Relaxed crystal structures

CaUF6 (P21/m), relaxed in r2SCAN:
{"group": "P2_1/m", "cell": {"a": 6.505, "b": 7.035, "c": 4.497, "beta": 89.5}, "sites": [["U", "2e", 0.3614, 0.25, 0.0735], ["Ca", "2e", 0.8699, 0.25, 0.4547], ["F", "2e", 0.5084, 0.25, 0.5968], ["F", "2e", 0.043, 0.25, 0.9038], ["F", "4f", 0.1705, 0.0634, 0.3729], ["F", "4f", 0.6591, 0.0659, 0.1254]]}

LuUF6 (P21/m), relaxed in r2SCAN:
{"group": "P2_1/m", "cell": {"a": 6.544, "b": 7.052, "c": 4.464, "beta": 87.13}, "sites": [["Lu", "2e", 0.373, 0.25, 0.0585], ["U", "2e", 0.8615, 0.25, 0.4457], ["F", "2e", 0.4979, 0.25, 0.5925], ["F", "2e", 0.0481, 0.25, 0.9104], ["F", "4f", 0.1777, 0.0671, 0.3685], ["F", "4f", 0.6523, 0.0659, 0.1108]]}

LaLuF6 (P21/m), no spin, relaxed in r2SCAN:
{"group": "P2_1/m", "cell": {"a": 6.578, "b": 7.056, "c": 4.448, "beta": 86.68}, "sites": [["Lu", "2e", 0.3723, 0.25, 0.061], ["La", "2e", 0.8601, 0.25, 0.4424], ["F", "2e", 0.4964, 0.25, 0.5923], ["F", "2e", 0.0473, 0.25, 0.9177], ["F", "4f", 0.1774, 0.0672, 0.374], ["F", "4f", 0.6516, 0.0664, 0.1077]]}

CdUF6 (P21/m), relaxed in r2SCAN:
{"group": "P2_1/m", "cell": {"a": 6.407, "b": 7.005, "c": 4.548, "beta": 90.16}, "sites": [["U", "2e", 0.3601, 0.25, 0.0694], ["Cd", "2e", 0.8668, 0.25, 0.4624], ["F", "2e", 0.51, 0.25, 0.6001], ["F", "2e", 0.043, 0.25, 0.8902], ["F", "4f", 0.1671, 0.0633, 0.3658], ["F", "4f", 0.6618, 0.0658, 0.1312]]}

NaYF4 (P1), relaxed in r2SCAN:
{"group": "P1", "cell": {"a": 6.907, "b": 5.963, "c": 7.051, "alpha": 90.01, "beta": 59.36, "gamma": 115.51}, "sites": [["Y", "1a", 0.3333, 0.6667, 0.8333], ["Y", "1a", 0.6617, 0.3289, 0.9265], ["Y", "1a", 0.6658, 0.3335, 0.4216], ["Na", "1a", 0.3287, 0.6611, 0.333], ["Na", "1a", 0.9805, 0.9964, 0.1016], ["Na", "1a", 0.0118, 0.9953, 0.5911], ["F", "1a", 0.395, 0.3101, 0.8061], ["F", "1a", 0.6951, 0.086, 0.6558], ["F", "1a", 0.9079, 0.6061, 0.0481], ["F", "1a", 0.4027, 0.3107, 0.3041], ["F", "1a", 0.6748, 0.0892, 0.1686], ["F", "1a", 0.905, 0.5829, 0.5546], ["F", "1a", 0.6165, 0.691, 0.926], ["F", "1a", 0.3029, 0.9251, 0.0779], ["F", "1a", 0.072, 0.383, 0.1941], ["F", "1a", 0.6209, 0.6932, 0.4593], ["F", "1a", 0.3049, 0.9268, 0.6211], ["F", "1a", 0.0687, 0.3736, 0.741]]}

NaInF4 (P1), relaxed in r2SCAN:
{"group": "P1", "cell": {"a": 6.769, "b": 5.91, "c": 6.651, "alpha": 90.12, "beta": 60.62, "gamma": 115.98}, "sites": [["In", "1a", 0.3333, 0.6667, 0.8333], ["In", "1a", 0.6594, 0.327, 0.9258], ["In", "1a", 0.6633, 0.3334, 0.4216], ["Na", "1a", 0.3263, 0.659, 0.3366], ["Na", "1a", 0.9827, 0.9998, 0.1103], ["Na", "1a", 0.0054, 0.9914, 0.6071], ["F", "1a", 0.3949, 0.3026, 0.8046], ["F", "1a", 0.7046, 0.0952, 0.6486], ["F", "1a", 0.8908, 0.6052, 0.053], ["F", "1a", 0.3969, 0.299, 0.305], ["F", "1a", 0.6755, 0.0937, 0.1676], ["F", "1a", 0.8968, 0.5795, 0.5594], ["F", "1a", 0.6039, 0.686, 0.9302], ["F", "1a", 0.3074, 0.9216, 0.0732], ["F", "1a", 0.0719, 0.3941, 0.1905], ["F", "1a", 0.6121, 0.6873, 0.4662], ["F", "1a", 0.3074, 0.9189, 0.6224], ["F", "1a", 0.0713, 0.3805, 0.7441]]}
